Relaxed structures from a DFT study of a free-standing (111) film of 3 cation layers cut from polar orthorhombic (Pca21) HfO2; polar axis c, in-plane lattice relaxed, with areas as cut, bare

They can include metastable forms, forms that only their symmetry keeps from distorting, and reference structures, such as a clean host or a free molecule. Many lattices were held, and may come from another functional. Learned potentials proposed many of the starting structures, and made any amorphous part.

A film (12 Hf and 24 O atoms), relaxed in r2SCAN+rVV10 with the lattice free:
36
Lattice="6.9633 0.0038 0 3.4688 6.1707 0 0 0 22.2" pbc="T T F"
O 4.559 6.114 7.01
O 8.479 5.585 7.119
O 3.461 2.478 7.252
O 6.76 2.468 7.599
Hf 3.389 4.736 7.887
Hf 1.737 1.559 8.023
Hf 5.045 1.328 8.063
Hf 7.046 4.46 8.255
O 3.271 0.277 8.732
O 8.783 3.597 8.843
O 5.061 4.216 8.881
O 6.366 0.095 9.193
O 4.599 1.928 9.977
O 1.53 1.406 10.082
O 7.043 4.493 10.356
Hf 3.382 0.449 10.897
Hf 5.221 3.585 11.018
O 3.289 4.355 11.018
Hf 8.58 3.265 11.148
Hf 6.974 0.272 11.221
O 6.73 2.265 11.702
O 5.302 5.598 11.802
O 5.034 0.043 11.933
O 2.87 1.973 12.191
O 8.091 3.881 13.039
O 4.942 3.386 13.059
O 7.027 0.3 13.387
O 3.255 0.12 14.012
Hf 8.688 5.634 13.983
Hf 6.835 2.461 14.091
Hf 5.06 5.126 14.088
Hf 3.341 2.232 14.186
O 5.162 1.417 14.817
O 3.207 4.342 14.805
O 1.555 1.922 14.978
O 6.283 4.001 15.19
